Relaxed structures from a DFT study of B at the (10-11)[1-210] symmetric tilt grain boundary in hcp Ru

They can include metastable forms and reference structures, such as a clean host or a free molecule. Learned potentials proposed many of the starting structures, and made any amorphous part.

A periodic cell (1 B and 139 Ru atoms), relaxed in r2SCAN with the first 20 atoms held:
140
Lattice="6.7603 -4.8633 0 6.7603 4.8633 0 0 0 28.8611" pbc="T T T"
Ru 6.084 -2.667 0
Ru 8.788 -2.667 0
Ru 2.028 -0.428 0
Ru 4.732 -0.428 0
Ru 7.436 -0.428 0
Ru 10.14 -0.428 0
Ru 12.844 -0.428 0
Ru 4.732 2.196 0
Ru 7.436 2.196 0
Ru 10.14 2.196 0
Ru 7.436 -4.095 1.885
Ru 3.38 0.768 1.885
Ru 6.084 0.768 1.885
Ru 8.788 0.768 1.885
Ru 11.492 0.768 1.885
Ru 7.436 -4.095 26.977
Ru 3.38 0.768 26.977
Ru 6.084 0.768 26.977
Ru 8.788 0.768 26.977
Ru 11.492 0.768 26.977
Ru 4.731 -1.516 2.276
Ru 7.434 -1.515 2.276
Ru 10.138 -1.516 2.276
Ru 6.083 3.347 2.277
Ru 8.787 3.347 2.276
Ru 6.083 -3.001 3.975
Ru 8.787 -3.002 3.973
Ru 4.731 1.862 3.973
Ru 7.436 1.862 3.973
Ru 10.14 1.861 3.973
Ru 0.674 -0.384 4.295
Ru 3.378 -0.385 4.294
Ru 6.083 -0.384 4.294
Ru 8.788 -0.384 4.294
Ru 11.492 -0.384 4.295
Ru 4.73 -1.868 6.013
Ru 7.436 -1.868 6.013
Ru 10.141 -1.869 6.014
Ru 6.083 2.994 6.017
Ru 8.785 2.994 6.014
Ru 6.082 -4.113 6.361
Ru 2.026 0.753 6.359
Ru 4.731 0.754 6.359
Ru 7.433 0.754 6.36
Ru 10.138 0.752 6.358
Ru 3.379 -0.737 8.059
Ru 6.083 -0.744 8.068
Ru 8.787 -0.737 8.059
Ru 11.487 -0.736 8.062
Ru 7.439 4.128 8.062
Ru 4.727 -2.975 8.405
Ru 7.437 -2.976 8.405
Ru 3.375 1.883 8.41
Ru 6.082 1.875 8.416
Ru 8.789 1.883 8.41
Ru 2.016 0.406 10.142
Ru 4.726 0.395 10.127
Ru 7.438 0.395 10.127
Ru 10.147 0.407 10.142
Ru 12.842 0.389 10.122
Ru 6.081 -1.853 10.45
Ru 3.363 -1.843 10.445
Ru 8.799 -1.844 10.445
Ru 4.73 3.014 10.45
Ru 7.432 3.014 10.449
Ru 4.726 -3.337 12.121
Ru 7.438 -3.337 12.121
Ru 6.082 1.518 12.141
Ru 3.379 1.528 12.157
Ru 8.785 1.527 12.157
Ru 4.744 -0.737 12.504
Ru 7.418 -0.737 12.504
Ru 6.081 4.107 12.539
Ru 2.019 -0.763 12.563
Ru 10.143 -0.762 12.563
Ru 7.373 -4.357 14.431
Ru 3.373 -2.199 14.399
Ru 8.79 -2.2 14.399
Ru 3.388 0.41 14.427
Ru 6.08 0.397 14.408
Ru 8.773 0.411 14.427
Ru 11.547 0.505 14.432
Ru 4.696 2.666 14.422
Ru 7.466 2.666 14.423
B 6.082 -2.485 15.339
Ru 2.019 -0.781 16.299
Ru 4.753 -0.818 16.297
Ru 7.406 -0.819 16.297
Ru 10.141 -0.781 16.298
Ru 6.08 4.052 16.317
Ru 3.379 1.503 16.703
Ru 6.082 1.475 16.704
Ru 8.783 1.503 16.704
Ru 4.72 -3.393 16.766
Ru 7.443 -3.393 16.766
Ru 3.373 -1.875 18.411
Ru 6.081 -1.87 18.425
Ru 8.789 -1.876 18.411
Ru 4.727 2.985 18.405
Ru 7.435 2.984 18.405
Ru 2.036 0.362 18.747
Ru 4.727 0.373 18.724
Ru 7.435 0.373 18.724
Ru 10.126 0.363 18.747
Ru 12.841 0.356 18.744
Ru 6.081 1.848 20.442
Ru 4.725 -3.005 20.457
Ru 7.437 -3.005 20.457
Ru 3.38 1.859 20.45
Ru 8.782 1.86 20.451
Ru 3.377 -0.761 20.799
Ru 6.082 -0.767 20.796
Ru 8.787 -0.761 20.799
Ru 11.489 -0.764 20.803
Ru 7.435 4.1 20.803
Ru 6.082 -4.131 22.501
Ru 2.026 0.736 22.503
Ru 4.731 0.734 22.501
Ru 7.434 0.735 22.5
Ru 10.139 0.735 22.504
Ru 4.733 -1.886 22.85
Ru 7.433 -1.886 22.85
Ru 10.138 -1.886 22.847
Ru 6.083 2.977 22.847
Ru 8.788 2.977 22.848
Ru 0.675 -0.396 24.566
Ru 3.38 -0.396 24.567
Ru 6.083 -0.396 24.567
Ru 8.787 -0.396 24.567
Ru 11.491 -0.396 24.566
Ru 6.083 -3.013 24.888
Ru 8.788 -3.013 24.889
Ru 10.139 1.85 24.889
Ru 4.731 1.85 24.889
Ru 7.435 1.85 24.889
Ru 4.731 -1.52 26.586
Ru 7.434 -1.52 26.586
Ru 10.138 -1.52 26.586
Ru 6.083 3.342 26.586
Ru 8.787 3.343 26.586

A slab (1 B and 140 Ru atoms), relaxed in r2SCAN with the first 20 atoms held:
141
Lattice="6.7603 -4.8633 0 6.7603 4.8633 0 0 0 39.89" pbc="T T F"
Ru 7.432 -4.081 17.035
Ru 3.376 0.782 17.035
Ru 6.08 0.782 17.035
Ru 8.784 0.782 17.035
Ru 11.488 0.782 17.035
Ru 6.08 -2.662 18.92
Ru 8.784 -2.662 18.92
Ru 2.024 -0.418 18.92
Ru 4.728 -0.418 18.92
Ru 7.432 -0.418 18.92
Ru 10.136 -0.418 18.92
Ru 12.84 -0.418 18.92
Ru 4.728 2.201 18.92
Ru 7.432 2.201 18.92
Ru 10.136 2.201 18.92
Ru 7.432 -4.086 20.806
Ru 3.376 0.777 20.806
Ru 6.08 0.777 20.806
Ru 8.784 0.777 20.806
Ru 11.488 0.777 20.806
B 7.429 2.779 5.94
Ru 7.429 -0.766 6.488
Ru 2.092 -0.676 6.469
Ru 4.704 -0.721 6.504
Ru 10.153 -0.721 6.504
Ru 6.006 4.186 6.469
Ru 6.056 1.425 6.737
Ru 8.801 1.424 6.737
Ru 7.429 -3.358 6.787
Ru 4.719 -3.332 6.794
Ru 3.378 1.531 6.794
Ru 3.358 -1.841 8.444
Ru 4.739 3.023 8.444
Ru 7.428 3.03 8.427
Ru 6.07 -1.838 8.454
Ru 8.787 -1.837 8.455
Ru 2.021 0.404 8.782
Ru 4.712 0.394 8.79
Ru 7.428 0.388 8.758
Ru 10.145 0.394 8.79
Ru 12.835 0.404 8.781
Ru 4.729 -2.98 10.521
Ru 7.429 -2.987 10.515
Ru 3.369 1.883 10.522
Ru 6.082 1.876 10.505
Ru 8.776 1.877 10.505
Ru 3.375 -0.738 10.856
Ru 6.082 -0.74 10.857
Ru 8.778 -0.74 10.858
Ru 11.484 -0.738 10.856
Ru 7.43 4.121 10.852
Ru 6.079 -4.111 12.554
Ru 2.021 0.752 12.554
Ru 4.726 0.756 12.555
Ru 7.43 0.758 12.555
Ru 10.134 0.757 12.555
Ru 4.726 -1.864 12.907
Ru 7.43 -1.863 12.909
Ru 10.135 -1.864 12.907
Ru 6.079 2.997 12.902
Ru 8.781 2.997 12.902
Ru 0.67 -0.382 14.625
Ru 3.373 -0.38 14.625
Ru 6.078 -0.38 14.627
Ru 8.783 -0.38 14.627
Ru 11.487 -0.38 14.625
Ru 6.079 -2.997 14.944
Ru 8.782 -2.997 14.944
Ru 4.727 1.867 14.943
Ru 7.431 1.865 14.944
Ru 10.135 1.867 14.943
Ru 4.727 -1.507 16.642
Ru 7.431 -1.508 16.643
Ru 10.134 -1.507 16.642
Ru 6.078 3.355 16.642
Ru 8.783 3.355 16.642
Ru 4.727 -1.509 21.197
Ru 7.431 -1.509 21.198
Ru 10.136 -1.509 21.197
Ru 6.079 3.354 21.198
Ru 8.783 3.354 21.198
Ru 6.08 -3 22.896
Ru 8.784 -3 22.896
Ru 4.728 1.863 22.896
Ru 7.432 1.863 22.896
Ru 10.136 1.863 22.896
Ru 0.671 -0.383 23.217
Ru 3.375 -0.383 23.217
Ru 6.079 -0.383 23.217
Ru 8.783 -0.383 23.217
Ru 11.488 -0.383 23.217
Ru 4.727 -1.871 24.938
Ru 7.431 -1.871 24.938
Ru 10.135 -1.871 24.938
Ru 6.079 2.992 24.938
Ru 8.783 2.992 24.938
Ru 6.079 -4.114 25.282
Ru 2.023 0.749 25.282
Ru 4.727 0.749 25.282
Ru 7.431 0.749 25.282
Ru 10.135 0.749 25.282
Ru 3.375 -0.743 26.99
Ru 6.079 -0.743 26.99
Ru 8.783 -0.743 26.99
Ru 11.487 -0.743 26.99
Ru 7.431 4.12 26.99
Ru 4.727 -2.989 27.335
Ru 7.431 -2.989 27.335
Ru 3.375 1.874 27.335
Ru 6.079 1.874 27.335
Ru 8.783 1.874 27.335
Ru 2.023 0.38 29.038
Ru 4.727 0.38 29.038
Ru 7.431 0.379 29.038
Ru 10.135 0.38 29.038
Ru 12.839 0.38 29.038
Ru 3.374 -1.864 29.378
Ru 6.078 -1.864 29.378
Ru 8.782 -1.864 29.378
Ru 4.726 2.999 29.378
Ru 7.43 2.999 29.378
Ru 4.725 -3.346 31.127
Ru 7.429 -3.346 31.127
Ru 3.373 1.517 31.127
Ru 6.077 1.517 31.127
Ru 8.781 1.517 31.127
Ru 2.022 -0.72 31.451
Ru 4.726 -0.72 31.451
Ru 7.43 -0.72 31.451
Ru 10.134 -0.72 31.451
Ru 6.078 4.143 31.451
Ru 3.374 -2.256 33.108
Ru 6.078 -2.256 33.108
Ru 8.782 -2.256 33.108
Ru 4.726 2.608 33.108
Ru 7.43 2.608 33.108
Ru 0.67 0.401 33.389
Ru 3.374 0.401 33.389
Ru 6.078 0.401 33.389
Ru 8.782 0.401 33.389
Ru 11.487 0.401 33.389
